Relaxed structures from a DFT study of an ordered monolayer of the phosphonic acid C18H39O3P (R-PO(OH)2 → RPO3H* + H*, R = octadecyl, H* on a surface anion) on bare monoclinic WO3(001)

They can include metastable forms, forms that only their symmetry keeps from distorting, and reference structures, such as a clean host or a free molecule. Many lattices were held, and may come from another functional. Learned potentials proposed many of the starting structures, and made any amorphous part.

A slab (36 C, 78 H, 54 O, 2 P and 16 W atoms), relaxed in rev-vdW-DF2 with the first 32 atoms held:
186
Lattice="5.1873 5.2081 0 -5.2289 5.2081 0 0 0 60" pbc="T T F"
O -1.098 1.441 1.007
O -0.805 6.32 1
O -2.29 4.812 2.746
O 2.88 4.854 2.699
W -1.08 6.256 2.661
W 4.048 6.331 2.662
O -4.856 5.127 2.781
O -2.564 7.489 2.782
O 0.109 2.528 3.24
O 0.368 5.108 3.168
O 2.628 7.508 3.171
O 0.051 7.768 3.194
W 1.564 3.659 3.407
W -3.744 3.763 3.408
O 4.067 5.947 4.964
O -1.424 6.228 4.976
O 1.916 3.687 5.095
O -3.694 4.072 5.104
W -1.072 1.102 6.664
O 0.459 2.131 6.727
O -2.209 2.538 6.728
O 0.05 4.708 6.725
W -1.014 6.202 6.665
O 0.395 7.387 6.667
O 2.626 5.152 7.223
O -2.19 7.699 7.233
O -0.018 9.959 7.222
W 1.601 3.622 7.293
W -3.709 3.694 7.293
O -2.533 5.107 7.284
O -0.984 1.367 8.868
O -0.675 6.237 8.857
O 1.219 3.57 9.014
O 1.518 8.458 9
W -0.944 0.949 10.595
O -2.015 4.603 10.647
O 3.158 4.638 10.578
O -4.605 5.14 10.645
W -1.008 6.181 10.601
O -2.55 7.247 10.697
O 0.588 5.174 11.05
O 2.677 7.218 11.111
O 0.026 7.763 11.104
O 0.08 2.512 11.176
W 1.594 3.6 11.153
W 1.612 8.751 11.157
O 4.28 5.822 12.785
O -1.176 6.067 12.794
O 1.914 3.64 12.889
O -3.513 3.874 12.894
W 4.337 6.048 14.546
W -0.919 6.213 14.547
O 0.683 7.174 14.534
O 0.706 1.943 14.624
O -1.893 2.489 14.591
O 0.112 4.561 14.781
O -1.935 7.75 14.82
W -3.399 3.503 15.043
O -2.463 5.107 15.035
O 2.723 5.118 14.964
O 0.128 9.74 14.99
W 1.655 3.541 15.055
O -0.873 1.197 16.71
O -0.792 6.331 16.691
O 1.625 3.417 16.837
O 1.753 8.414 16.802
H 3.017 4.016 17.531
H 0.417 3.845 17.709
H -3.929 4.457 17.668
H 1.455 7.138 17.686
O 3.912 4.176 17.968
P 4.605 5.594 17.958
P -0.3 5.874 18.044
O -4.291 5.251 18.19
O -0.301 4.318 18.264
O 1.202 6.332 18.261
H -2.355 6.505 19.036
H 3.202 6.979 19.299
C -1 1.305 19.445
C -1.305 6.526 19.378
H -0.264 2.126 19.497
H -1.017 7.586 19.454
H -2.376 4.107 20.087
H 2.658 4.249 20.144
H -0.161 5.241 20.739
C 4.222 5.65 20.719
C -1.132 5.768 20.711
H -0.155 10.155 20.667
C -2.264 4.772 20.963
C 2.942 4.864 21.016
H -3.213 5.336 21.039
H 2.106 5.57 21.18
H -1.105 6.496 21.539
H -0.754 1.105 21.576
H 1.628 2.488 21.716
H 1.594 7.694 21.727
H -1.187 3.274 22.088
H -1.236 8.518 22.082
C -2.063 3.937 22.224
C 3.119 3.97 22.244
C 1.9 3.116 22.59
C 1.9 8.31 22.597
H 1.03 3.774 22.777
H 1.049 8.986 22.805
H -1.809 4.601 23.074
H 3.38 4.596 23.12
H 0.586 0.781 23.366
H 0.559 5.993 23.374
H 2.974 6.718 23.593
H -2.241 6.755 23.611
C 2.135 2.224 23.811
C 2.136 7.409 23.809
C 0.919 1.398 24.224
C 0.909 6.602 24.23
H 0.075 2.076 24.457
H 0.079 7.294 24.471
H -2.715 2.821 24.663
H 2.449 2.856 24.665
H -0.437 4.302 25.013
H -0.466 9.515 25.004
H -3.223 4.996 25.177
H 1.993 4.989 25.181
C -4.046 5.695 25.422
C 1.171 5.689 25.427
C -0.057 4.894 25.869
C -0.089 10.108 25.862
H -0.871 5.595 26.139
H 4.325 5.601 26.127
H -3.682 6.303 26.274
H 1.538 6.296 26.278
H -1.424 2.605 26.649
H -1.468 7.825 26.639
H 1.019 3.246 26.769
H 0.979 8.458 26.769
C 0.217 3.958 27.045
C 0.178 9.172 27.04
C -1.017 3.182 27.503
C -1.061 8.4 27.495
H -1.813 3.897 27.791
H 3.373 3.909 27.781
H 0.616 4.545 27.896
H 0.573 9.759 27.893
H -2.472 6.138 28.289
H 2.766 6.128 28.297
H 0.035 1.503 28.374
H -0.013 6.718 28.366
C -0.743 2.232 28.668
C -0.791 7.448 28.66
C -2.037 6.703 29.138
C 3.198 6.696 29.145
H -2.811 7.436 29.438
H 2.424 7.43 29.442
H -0.314 2.805 29.514
H -0.363 8.021 29.506
H -3.469 4.456 29.923
H 1.762 4.455 29.931
H -1.009 5 29.995
H 4.223 4.995 30.009
C -1.772 5.742 30.297
C 3.459 5.738 30.308
C -3.032 5.018 30.772
C 2.199 5.016 30.781
H -3.795 5.765 31.062
H 1.436 5.764 31.071
H -1.329 6.301 31.146
H 3.901 6.299 31.156
H 0.703 2.82 31.577
H -2.053 3.293 31.642
H 3.176 3.289 31.649
H 0.663 8.029 31.565
C -2.795 4.059 31.938
C 2.435 4.056 31.946
C 1.156 3.369 32.425
C 1.113 8.578 32.414
H 0.417 4.14 32.715
H 0.372 9.347 32.703
H -2.339 4.61 32.784
H 2.893 4.607 32.791
H -3.117 6.833 33.32
H 2.069 6.834 33.312
C 1.387 2.41 33.591
C 1.341 7.618 33.581
H 0.453 1.912 33.9
H 0.407 7.118 33.885
H 1.789 2.943 34.468
H 1.738 8.151 34.461

A slab (18 C, 39 H, 51 O, 1 P and 16 W atoms), relaxed in rev-vdW-DF2 with the first 32 atoms held:
125
Lattice="5.1873 5.2081 0 -5.2289 5.2081 0 0 0 60" pbc="T T F"
O -1.098 1.441 1.007
O -0.805 6.32 1
O -2.29 4.812 2.746
O 2.88 4.854 2.699
W -1.08 6.256 2.661
W 4.048 6.331 2.662
O -4.856 5.127 2.781
O -2.564 7.489 2.782
O 0.109 2.528 3.24
O 0.368 5.108 3.168
O 2.628 7.508 3.171
O 0.051 7.768 3.194
W 1.564 3.659 3.407
W -3.744 3.763 3.408
O 4.067 5.947 4.964
O -1.424 6.228 4.976
O 1.916 3.687 5.095
O -3.694 4.072 5.104
W -1.072 1.102 6.664
O 0.459 2.131 6.727
O -2.209 2.538 6.728
O 0.05 4.708 6.725
W -1.014 6.202 6.665
O 0.395 7.387 6.667
O 2.626 5.152 7.223
O -2.19 7.699 7.233
O -0.018 9.959 7.222
W 1.601 3.622 7.293
W -3.709 3.694 7.293
O -2.533 5.107 7.284
O -0.984 1.367 8.868
O -0.675 6.237 8.857
O 1.197 3.591 9.012
O 1.489 8.468 9.004
O -2.053 4.61 10.63
O 3.115 4.652 10.564
W -1.052 6.184 10.58
W 4.205 6.167 10.599
O -2.572 7.264 10.625
O -4.647 5.129 10.697
O 0.529 5.157 11.132
O 2.652 7.227 11.079
O 0.004 7.741 11.14
O 0.074 2.497 11.203
W 1.573 3.605 11.173
W 1.574 8.755 11.179
O -1.413 6.115 12.747
O 4.155 5.838 12.785
O 1.992 3.578 12.891
O -3.485 3.842 12.917
W -1.001 6.11 14.447
O 0.638 1.957 14.517
W 4.302 6.067 14.543
O 0.077 4.574 14.634
O 0.533 7.148 14.586
O -2.013 2.419 14.681
O 0.101 9.726 14.906
O 2.714 5.044 15.044
W 1.651 3.509 15.109
O -2.008 7.594 15.102
W 1.68 8.686 15.136
O -2.425 5.034 15.205
O -0.694 1.082 16.64
O 1.296 3.437 16.814
O 1.565 8.354 16.85
H -1.275 8.646 17.82
H 2.166 7.277 17.855
H 0.363 2.922 18.014
P -1.009 1.228 18.114
O 2.641 6.568 18.404
O -0.282 2.511 18.678
H -1.832 6.21 18.711
H -4.649 4.871 18.846
C -1.35 8.965 18.875
H 2.813 3.975 19.063
C 4.702 5.034 19.09
H 0.156 7.554 19.542
C -1.782 6.6 19.749
H -2.431 3.891 19.776
C -0.883 7.837 19.796
H -2.817 6.895 20.016
H 4.657 5.357 20.147
H -0.309 5.135 20.358
C -1.303 5.492 20.691
C -2.259 4.304 20.788
H 2.303 6.823 20.757
H -0.851 8.212 20.838
H -3.245 4.654 21.155
H -0.753 2.86 21.332
H 2.09 4.434 21.525
C -1.743 3.188 21.7
H -1.151 5.92 21.702
C 2.508 7.189 21.779
H 1.527 7.506 22.184
H 4.076 5.779 22.28
H 1.696 2.027 22.394
C 2.177 4.781 22.575
C 3.053 6.035 22.623
H -1.571 3.595 22.717
H 1.146 5.043 22.886
H -1.513 8.567 23.126
H -3.969 4.858 23.343
C 1.798 2.396 23.434
C 2.694 3.637 23.449
H 3.171 6.364 23.673
H 0.777 2.68 23.756
H -1.906 6.167 23.989
C -2.915 6.474 24.329
H 0.812 7.731 24.28
C -3.831 5.249 24.37
H 2.797 3.996 24.492
H -4.838 5.558 24.714
H -2.304 3.82 24.93
H 0.483 5.345 25.14
C -3.312 4.127 25.271
C 0.962 8.109 25.31
H -2.78 6.861 25.358
H -0.042 8.409 25.668
H 2.51 6.7 25.849
C 0.596 5.734 26.166
C 1.492 6.973 26.187
H -3.177 4.516 26.299
H -0.414 5.969 26.54
H 1.005 4.923 26.789
H 1.604 7.336 27.225

A slab (18 C, 39 H, 51 O, 1 P and 16 W atoms), relaxed in rev-vdW-DF2 with the first 32 atoms held:
125
Lattice="5.1873 5.2081 0 -5.2289 5.2081 0 0 0 60" pbc="T T F"
O -1.098 1.441 1.007
O -0.805 6.32 1
O -2.29 4.812 2.746
O 2.88 4.854 2.699
W -1.08 6.256 2.661
W 4.048 6.331 2.662
O -4.856 5.127 2.781
O -2.564 7.489 2.782
O 0.109 2.528 3.24
O 0.368 5.108 3.168
O 2.628 7.508 3.171
O 0.051 7.768 3.194
W 1.564 3.659 3.407
W -3.744 3.763 3.408
O 4.067 5.947 4.964
O -1.424 6.228 4.976
O 1.916 3.687 5.095
O -3.694 4.072 5.104
W -1.072 1.102 6.664
O 0.459 2.131 6.727
O -2.209 2.538 6.728
O 0.05 4.708 6.725
W -1.014 6.202 6.665
O 0.395 7.387 6.667
O 2.626 5.152 7.223
O -2.19 7.699 7.233
O -0.018 9.959 7.222
W 1.601 3.622 7.293
W -3.709 3.694 7.293
O -2.533 5.107 7.284
O -0.984 1.367 8.868
O -0.675 6.237 8.857
O 1.203 3.594 9.013
O 1.499 8.45 9.001
W -0.95 0.955 10.598
O -2.05 4.604 10.616
O 3.121 4.661 10.58
O -4.633 5.118 10.644
W -1.056 6.179 10.578
O -2.565 7.269 10.632
O 0.528 5.159 11.13
O 2.674 7.227 11.125
O 0.01 7.734 11.142
O 0.084 2.495 11.194
W 1.581 3.618 11.178
W 1.583 8.737 11.172
O -1.414 6.079 12.747
O 4.266 5.797 12.791
O 1.976 3.589 12.898
O -3.519 3.893 12.902
W -1.009 6.15 14.447
W -0.842 0.868 14.545
O -1.985 2.429 14.536
O 0.545 7.164 14.501
O 0.669 1.981 14.592
O 0.097 4.603 14.744
O 2.75 5.059 15.018
O 0.139 9.756 15.009
W -3.466 3.46 15.088
W 1.643 3.56 15.144
O -1.985 7.614 15.07
O -2.402 5.026 15.201
O -0.828 1.258 16.654
O 1.674 8.217 16.774
O 1.486 3.488 16.882
H 2.856 4.065 17.689
H 2.269 7.307 17.927
H -3.803 4.892 18.026
P 3.992 5.944 18.034
O 3.722 4.392 18.079
H -3.24 6.56 18.191
O 2.714 6.682 18.591
H -1.274 4.446 18.672
C -3.716 5.728 18.737
C 0.121 0.973 19.216
H -0.918 6.06 19.313
H 0.119 2.041 19.482
H 1.123 3.916 19.548
C -1.373 5.083 19.574
C -2.849 5.281 19.916
H -0.19 0.413 20.117
H -3.26 4.334 20.314
H -1.859 8.353 20.426
C 0.903 4.382 20.528
H 1.308 5.408 20.456
C -0.608 4.445 20.736
H -2.928 6.019 20.737
H -1.008 3.426 20.907
H 0.393 7.563 21.24
C 3.147 3.571 21.423
H 3.532 4.609 21.398
C 1.635 3.615 21.631
H 1.239 2.583 21.688
H -0.823 5.006 21.666
H 2.692 6.761 22.063
H 0.567 9.011 22.242
C 0.186 7.971 22.25
H -1.705 6.952 22.52
C -1.324 7.991 22.488
H 1.41 4.074 22.614
H -0.214 0.733 22.909
H -2.349 3 23.067
C 2.469 7.164 23.071
H 0.588 6.119 23.292
C 0.957 7.162 23.292
H -1.533 8.418 23.488
H -3.166 5.19 23.745
C -0.442 1.149 23.91
H -0.07 2.192 23.895
H 2.859 5.32 24.134
C 3.233 6.362 24.124
H 0.735 7.56 24.301
H -0.875 4.372 24.548
C -3.395 5.568 24.762
H -3.023 6.611 24.787
C 0.321 0.357 24.972
H -0.089 9.729 24.984
H 3.01 6.772 25.128
C -1.121 4.738 25.56
H -0.71 5.756 25.65
H -3.009 3.693 25.762
C -2.632 4.732 25.79
H 0.089 0.773 25.972
H -0.594 4.096 26.284
H -2.856 5.11 26.804

A slab (18 C, 39 H, 51 O, 1 P and 16 W atoms), relaxed in rev-vdW-DF2 with the first 32 atoms held:
125
Lattice="5.1873 5.2081 0 -5.2289 5.2081 0 0 0 60" pbc="T T F"
O -1.098 1.441 1.007
O -0.805 6.32 1
O -2.29 4.812 2.746
O 2.88 4.854 2.699
W -1.08 6.256 2.661
W 4.048 6.331 2.662
O -4.856 5.127 2.781
O -2.564 7.489 2.782
O 0.109 2.528 3.24
O 0.368 5.108 3.168
O 2.628 7.508 3.171
O 0.051 7.768 3.194
W 1.564 3.659 3.407
W -3.744 3.763 3.408
O 4.067 5.947 4.964
O -1.424 6.228 4.976
O 1.916 3.687 5.095
O -3.694 4.072 5.104
W -1.072 1.102 6.664
O 0.459 2.131 6.727
O -2.209 2.538 6.728
O 0.05 4.708 6.725
W -1.014 6.202 6.665
O 0.395 7.387 6.667
O 2.626 5.152 7.223
O -2.19 7.699 7.233
O -0.018 9.959 7.222
W 1.601 3.622 7.293
W -3.709 3.694 7.293
O -2.533 5.107 7.284
O -0.984 1.367 8.868
O -0.675 6.237 8.857
O 1.204 3.593 9.013
O 1.497 8.45 9.001
W -0.952 0.957 10.598
O -2.051 4.603 10.614
O 3.121 4.661 10.58
O -4.635 5.119 10.645
W -1.054 6.176 10.579
O -2.564 7.268 10.635
O 0.53 5.158 11.128
O 2.673 7.229 11.124
O 0.01 7.734 11.143
O 0.084 2.495 11.194
W 1.583 3.615 11.179
W 1.58 8.739 11.172
O -1.412 6.072 12.747
O 4.264 5.801 12.791
O 1.978 3.589 12.9
O -3.521 3.896 12.902
W -1.005 6.143 14.447
W -0.852 0.885 14.544
O -1.991 2.434 14.534
O 0.544 7.166 14.499
O 0.668 1.983 14.592
O 0.101 4.602 14.743
O 2.75 5.061 15.018
O 0.135 9.763 15.012
W -3.482 3.47 15.089
W 1.652 3.556 15.145
O -1.983 7.612 15.069
O -2.402 5.027 15.201
O -0.833 1.265 16.656
O 1.665 8.221 16.774
O 1.492 3.487 16.883
H 2.853 4.076 17.695
H 2.265 7.32 17.93
P 3.989 5.958 18.038
O 3.716 4.406 18.091
H -3.818 4.866 18.059
H -3.247 6.536 18.167
O 2.715 6.7 18.596
H -1.284 4.446 18.689
C -3.722 5.723 18.743
C 0.121 0.988 19.217
H -0.913 6.066 19.305
H 0.13 2.061 19.468
H 1.126 3.937 19.567
C -1.374 5.096 19.583
C -2.847 5.31 19.928
H -0.195 0.444 20.126
H -3.258 4.376 20.358
C 0.904 4.407 20.545
H 1.308 5.434 20.469
H -1.855 8.387 20.452
H -2.918 6.072 20.727
C -0.608 4.469 20.75
H -1.006 3.451 20.929
H 0.394 7.598 21.274
C 3.147 3.603 21.449
H 3.531 4.642 21.427
H 1.239 2.612 21.71
C 1.633 3.645 21.652
H -0.825 5.038 21.676
H 2.691 6.798 22.103
C 0.183 8.004 22.284
H 0.564 9.044 22.278
H -1.708 6.984 22.545
C -1.327 8.022 22.517
H 1.404 4.106 22.633
H -0.216 0.774 22.953
H -2.356 3.036 23.109
C 2.464 7.199 23.111
H 0.584 6.152 23.325
C 0.952 7.195 23.327
H -1.541 8.448 23.517
H -3.168 5.238 23.795
H -0.078 2.23 23.945
C -0.448 1.187 23.955
H 2.854 5.354 24.17
C 3.226 6.396 24.164
H 0.726 7.591 24.336
H -0.877 4.422 24.605
C -3.402 5.609 24.813
H -3.033 6.653 24.845
C 0.313 0.393 25.017
H -0.093 9.764 25.023
H 2.999 6.804 25.168
C -1.129 4.781 25.617
H -0.721 5.8 25.715
H -3.016 3.73 25.804
C -2.641 4.77 25.84
H 0.076 0.804 26.017
H -0.604 4.137 26.341
H -2.871 5.141 26.855
